Relaxed surfaces of Rb2TiAs2O8 (Pnma)

Miller indices refer to the conventional cell with roughly a = 13.7 Å, b = 7.6 Å, c = 9.3 Å. A slab's termination, or an adsorbate's site, needn't be the most stable one. Unless it was free, the lattice is the bulk crystal's, which may come from another functional.

A (100) slab (8 As, 32 O, 8 Rb and 4 Ti atoms), relaxed in r2SCAN:
52
Lattice="7.7624 0 0 0 9.1553 0 0 0 28.23" pbc="T T F"
Rb 1.972 9.09 6.309
O 0.09 7.094 6.564
O 3.819 7.068 6.571
Rb 5.825 3.306 7.653
O 5.808 0.374 8.134
As 3.515 6.538 8.083
As 0.379 6.552 8.074
O 0.541 4.873 8.235
O 3.342 4.86 8.248
O 1.949 7.23 8.6
O 4.487 7.099 9.338
O 7.169 7.114 9.328
Ti 1.935 3.966 9.383
O 0.562 2.534 9.512
O 3.293 2.518 9.515
Ti 5.819 8.571 9.474
O 5.81 2.68 10.337
O 4.437 0.29 10.661
O 7.201 0.297 10.655
As 4.24 1.956 10.789
As 7.385 1.965 10.789
O 1.936 4.811 10.796
Rb 1.936 7.756 11.421
Rb 5.809 5.194 12.085
O 3.893 2.481 12.3
O 7.729 2.492 12.299
O 0.019 6.668 13.371
O 3.85 6.676 13.378
Rb 1.933 3.971 13.586
Rb 5.813 1.409 14.261
O 5.805 4.344 14.878
As 0.359 7.197 14.882
As 3.503 7.2 14.889
O 0.547 8.864 15.018
O 3.313 8.867 15.023
O 1.931 6.48 15.34
Ti 1.928 0.587 16.207
O 4.444 6.632 16.164
O 7.174 6.629 16.153
O 0.583 2.047 16.345
Ti 5.81 5.19 16.291
O 3.266 2.05 16.358
O 5.809 1.925 17.089
O 4.41 4.292 17.436
O 7.21 4.292 17.432
O 1.925 8.784 17.547
As 4.241 2.615 17.607
As 7.379 2.615 17.6
Rb 1.93 5.854 18.02
O 3.946 2.088 19.123
O 7.682 2.09 19.115
Rb 5.816 0.095 19.412

A (100) slab with H added as an adsorbate (8 As, 1 H, 32 O, 8 Rb and 4 Ti atoms, net moment 1 μB), relaxed in r2SCAN with the first 17 atoms held:
53
Lattice="7.7624 0 0 0 9.1553 0 0 0 28.23" pbc="T T F"
Rb 1.972 9.09 6.309
O 0.09 7.094 6.564
O 3.819 7.068 6.571
Rb 5.825 3.306 7.653
O 5.808 0.374 8.134
As 3.515 6.538 8.083
As 0.379 6.552 8.074
O 0.541 4.873 8.235
O 3.342 4.86 8.248
O 1.949 7.23 8.6
O 4.487 7.099 9.338
O 7.169 7.114 9.328
Ti 1.935 3.966 9.383
O 0.562 2.534 9.512
O 3.293 2.518 9.515
Ti 5.819 8.571 9.474
O 5.81 2.68 10.337
O 4.436 0.29 10.668
O 7.2 0.298 10.661
As 4.237 1.957 10.789
As 7.386 1.967 10.788
O 1.935 4.809 10.797
Rb 1.932 7.702 11.454
Rb 5.804 5.155 12.156
O 3.884 2.492 12.296
O 7.735 2.501 12.295
O 3.778 6.522 13.484
O 0.061 6.553 13.469
Rb 1.928 3.973 13.659
Rb 5.811 1.433 14.174
O 5.806 4.404 14.945
As 0.348 7.192 14.95
As 3.492 7.17 14.962
O 3.369 8.849 14.997
O 0.497 8.869 14.989
O 1.911 6.545 15.52
Ti 1.939 0.697 16.02
O 0.599 2.228 16.111
O 3.298 2.202 16.161
O 7.129 6.715 16.246
O 4.439 6.67 16.274
Ti 5.811 5.213 16.375
O 5.841 1.996 16.908
As 7.423 2.628 17.443
As 4.257 2.599 17.479
O 4.438 4.29 17.522
O 7.23 4.317 17.486
O 1.916 9.033 17.692
Rb 1.964 5.742 18.144
H 1.872 0.518 18.422
Rb 5.884 8.753 18.363
O 0.034 1.896 18.855
O 3.93 1.852 18.893

A (100) slab with H added as an adsorbate (8 As, 1 H, 32 O, 8 Rb and 4 Ti atoms, net moment 1 μB), relaxed in r2SCAN with the first 17 atoms held:
53
Lattice="7.7624 0 0 0 9.1553 0 0 0 28.23" pbc="T T F"
Rb 1.972 9.09 6.309
O 0.09 7.094 6.564
O 3.819 7.068 6.571
Rb 5.825 3.306 7.653
O 5.808 0.374 8.134
As 3.515 6.538 8.083
As 0.379 6.552 8.074
O 0.541 4.873 8.235
O 3.342 4.86 8.248
O 1.949 7.23 8.6
O 4.487 7.099 9.338
O 7.169 7.114 9.328
Ti 1.935 3.966 9.383
O 0.562 2.534 9.512
O 3.293 2.518 9.515
Ti 5.819 8.571 9.474
O 5.81 2.68 10.337
O 4.435 0.295 10.658
O 7.203 0.298 10.658
As 4.241 1.961 10.793
As 7.384 1.964 10.788
O 1.922 4.813 10.796
Rb 2.009 7.768 11.412
Rb 5.964 5.163 12.147
O 3.907 2.494 12.305
O 7.737 2.504 12.294
O 3.949 6.627 13.353
O 0.123 6.713 13.39
Rb 1.962 4.014 13.562
Rb 5.871 1.491 14.311
As 3.617 7.235 14.837
As 0.485 7.22 14.902
O 3.4 8.899 14.899
O 6.117 4.351 15.012
O 0.652 8.888 15.066
O 2.065 6.506 15.335
O 4.615 6.754 16.11
Ti 2.056 0.587 16.205
O 3.325 2.096 16.21
O 7.351 6.636 16.2
Ti 5.907 5.277 16.368
O 0.646 1.864 16.726
O 5.779 1.943 17.109
O 4.361 4.377 17.329
As 4.227 2.699 17.519
O 2.299 8.725 17.489
O 6.985 4.651 17.928
Rb 1.775 5.821 18.042
As 7.347 1.958 18.056
H 6.402 4.509 18.68
Rb 4.769 8.649 18.72
O 7.268 0.585 18.991
O 3.767 2.223 19.012
